Relaxed point defects in LiSiInSe4 (I-4)

Each is one defect in a periodic cell, named by the atoms that it adds and removes. Nearby atoms may have rearranged, and its site needn't be the most stable one. Unless it was free, the lattice is the bulk crystal's, which may come from another functional.

One Se vacancy (In9Li9Se35Si9), relaxed in r2SCAN+rVV10:
62
Lattice="0 0 -10.6653 8.593 -8.593 -5.3326 -17.186 0 10.6653" pbc="T T T"
Si 2.894 -8.556 -10.662
Si 2.845 -2.896 -10.653
Se 4.15 -7.101 -9.421
Se -1.767 -7.13 -9.322
Se 1.702 -4.363 -9.331
Se -1.754 -1.484 -9.246
In -0.03 -8.564 -7.997
In 5.793 -8.571 -8.024
In 0.011 -2.925 -7.969
Se 1.434 -6.885 -6.652
Se -4.281 -1.15 -6.664
Se -1.478 -4.602 -6.647
Se 4.34 -4.6 -6.622
Se -4.613 -6.91 -6.297
Si -0.017 -5.738 -5.318
Li -2.892 -2.872 -5.344
Li 2.903 -2.904 -5.292
Li -8.669 -2.76 -5.264
Si -6.061 -5.615 -5.041
Se -1.138 -1.384 -4.131
Se -1.175 -7.183 -3.984
Se 4.576 -7.182 -3.99
Se 1.138 -4.282 -3.996
Se -6.868 -1.379 -3.974
Se -10.191 -4.366 -3.925
Se -4.603 -4.231 -3.919
In -8.078 -5.777 -3.094
In -2.882 -5.722 -2.667
In 2.854 -5.734 -2.684
Se -9.689 -7.355 -1.621
Se -12.904 -4.004 -1.367
Se -7.08 -3.985 -1.38
Se -4.36 -7.4 -1.338
Se 1.423 -7.43 -1.327
Se -1.437 -4.023 -1.323
Se -10.046 -1.702 -1.346
Se -4.268 -1.657 -1.327
Se 1.371 -1.716 -1.282
Li -11.309 -5.765 -0.277
Si -8.49 -8.573 -0.119
Si -8.586 -2.904 -0.058
Si -2.93 -8.579 0.009
Li -5.751 -5.681 -0.009
Li -0.03 -5.745 -0.002
Si -2.89 -2.887 0.02
Li -0.17 -0.186 0.015
Li -11.483 -0.013 0.029
Li -5.736 -0.003 0.009
Se -7.416 -7.132 1.295
Se -9.771 -4.348 1.26
Se -13.169 -1.459 1.337
Se -7.46 -1.448 1.307
Se -4.073 -4.323 1.351
In -5.799 -8.562 2.733
In -11.441 -2.909 2.651
In -5.757 -2.852 2.694
Se -15.644 -1.237 3.961
Se -10.072 -1.14 4.009
Se -9.935 -6.919 4.061
Se -7.283 -4.451 4.071
Si -11.392 -5.738 5.385
Se -12.66 -1.402 6.725
